Relaxed crystal structures

CsK4BaMg8Ga8(NO)F48·2H2O (P1), relaxed in r2SCAN:
{"group": "P1", "cell": {"a": 10.297, "b": 10.291, "c": 10.216, "alpha": 89.9, "beta": 90.1, "gamma": 90.35}, "sites": [["Mg", "1a", 0.125, 0.125, 0], ["Mg", "1a", 0.628, 0.6333, 0.0006], ["Mg", "1a", 0.378, 0.3772, 0.0033], ["Mg", "1a", 0.8756, 0.8823, -0.0024], ["Mg", "1a", 0.3743, 0.8821, 0.5077], ["Mg", "1a", 0.625, 0.1332, 0.5101], ["Mg", "1a", 0.1266, 0.6332, 0.5105], ["Mg", "1a", 0.8721, 0.3787, 0.5126], ["Ga", "1a", 0.1245, 0.8763, 0.2533], ["Ga", "1a", 0.6302, 0.3814, 0.2549], ["Ga", "1a", 0.3801, 0.6331, 0.2573], ["Ga", "1a", 0.8722, 0.1254, 0.2582], ["Ga", "1a", 0.3731, 0.1335, 0.7515], ["Ga", "1a", 0.873, 0.6334, 0.7517], ["Ga", "1a", 0.621, 0.8834, 0.7555], ["Ga", "1a", 0.1234, 0.3846, 0.7593], ["F", "1a", 0.9915, 0.0148, 0.921], ["F", "1a", 0.4982, 0.5076, 0.9208], ["F", "1a", 0.2409, 0.7661, 0.5829], ["F", "1a", 0.7457, 0.26, 0.5868], ["F", "1a", 0.2486, 0.2556, 0.0799], ["F", "1a", 0.7537, 0.7548, 0.0685], ["F", "1a", 0.5015, 0.0057, 0.4467], ["F", "1a", 0.0087, 0.4968, 0.4464], ["F", "1a", -0.0039, -0.0013, 0.3188], ["F", "1a", 0.5075, 0.5107, 0.3161], ["F", "1a", 0.2496, 0.7501, 0.1911], ["F", "1a", 0.756, 0.2564, 0.1913], ["F", "1a", 0.2468, 0.2612, 0.6978], ["F", "1a", 0.7459, 0.7586, 0.6927], ["F", "1a", 0.4956, 0.0077, 0.8115], ["F", "1a", 0.9973, 0.5108, 0.8138], ["F", "1a", 0.1855, 0.9987, 0.1319], ["F", "1a", 0.8135, 0.0104, 0.13], ["F", "1a", -0.0024, 0.189, 0.1364], ["F", "1a", 0.0057, 0.8179, 0.1262], ["F", "1a", 0.689, 0.5008, 0.1271], ["F", "1a", 0.3162, 0.5076, 0.135], ["F", "1a", 0.4939, 0.6905, 0.1266], ["F", "1a", 0.5076, 0.3207, 0.1325], ["F", "1a", 0.4405, 0.2553, 0.8729], ["F", "1a", 0.0591, 0.2688, 0.8877], ["F", "1a", 0.2422, 0.4489, 0.8859], ["F", "1a", 0.2515, 0.0678, 0.8713], ["F", "1a", 0.9398, 0.757, 0.8673], ["F", "1a", 0.5563, 0.7619, 0.8776], ["F", "1a", 0.7397, 0.9487, 0.8787], ["F", "1a", 0.7483, 0.5642, 0.868], ["F", "1a", 0.6926, 0.0032, 0.6375], ["F", "1a", 0.3042, 0.0162, 0.6295], ["F", "1a", 0.4934, 0.2018, 0.634], ["F", "1a", 0.4995, 0.8136, 0.638], ["F", "1a", 0.1912, 0.5105, 0.645], ["F", "1a", 0.8064, 0.5165, 0.6284], ["F", "1a", 0.9878, 0.702, 0.6254], ["F", "1a", -0.0006, 0.3142, 0.6446], ["F", "1a", 0.4377, 0.7513, 0.3795], ["F", "1a", 0.0605, 0.7541, 0.3725], ["F", "1a", 0.2431, 0.9416, 0.3756], ["F", "1a", 0.2545, 0.5645, 0.3753], ["F", "1a", 0.9418, 0.2504, 0.3768], ["F", "1a", 0.566, 0.2615, 0.3753], ["F", "1a", 0.7537, 0.4448, 0.3723], ["F", "1a", 0.7561, 0.0675, 0.3821], ["N", "1a", 0.5821, 0.4213, 0.7557], ["O", "1a", 0.537, 0.4679, 0.6727], ["K", "1a", 0.8088, 0.1969, 0.8363], ["K", "1a", 0.0572, -0.0469, 0.6645], ["K", "1a", 0.3082, 0.699, 0.8276], ["Cs", "1a", 0.7381, 0.7643, 0.3754], ["K", "1a", 0.3965, 0.1098, 0.243], ["Ba", "1a", 0.0993, 0.405, 0.2321], ["O", "1a", 0.5477, 0.9575, 0.1269], ["H", "1a", 0.6386, 0.9714, 0.1087], ["H", "1a", 0.531, 0.8678, 0.1056], ["O", "1a", 0.9451, 0.5617, 0.1203], ["H", "1a", 0.9588, 0.6548, 0.1128], ["H", "1a", 0.8521, 0.5472, 0.1147]]}
